Relaxed crystal structures

ScPdPt6 (P4/mmm), relaxed in r2SCAN:
{"group": "P4/mmm", "cell": {"a": 3.932, "c": 8.009}, "sites": [["Sc", "1a", 0, 0, 0], ["Pd", "1b", 0, 0, 0.5], ["Pt", "1c", 0.5, 0.5, 0], ["Pt", "1d", 0.5, 0.5, 0.5], ["Pt", "4i", 0, 0.5, 0.2493]]}

LiSc4Pd3Pt24 (P4/mmm), no spin, relaxed in r2SCAN:
{"group": "P4/mmm", "cell": {"a": 7.884, "c": 7.923}, "sites": [["Sc", "1a", 0, 0, 0], ["Sc", "1c", 0.5, 0.5, 0], ["Sc", "2f", 0, 0.5, 0], ["Li", "1b", 0, 0, 0.5], ["Pd", "1d", 0.5, 0.5, 0.5], ["Pd", "2e", 0, 0.5, 0.5], ["Pt", "4j", 0.2494, 0.2494, 0], ["Pt", "4k", 0.2485, 0.2485, 0.5], ["Pt", "8s", 0.2482, 0, 0.2528], ["Pt", "8t", 0.2498, 0.5, 0.251]]}
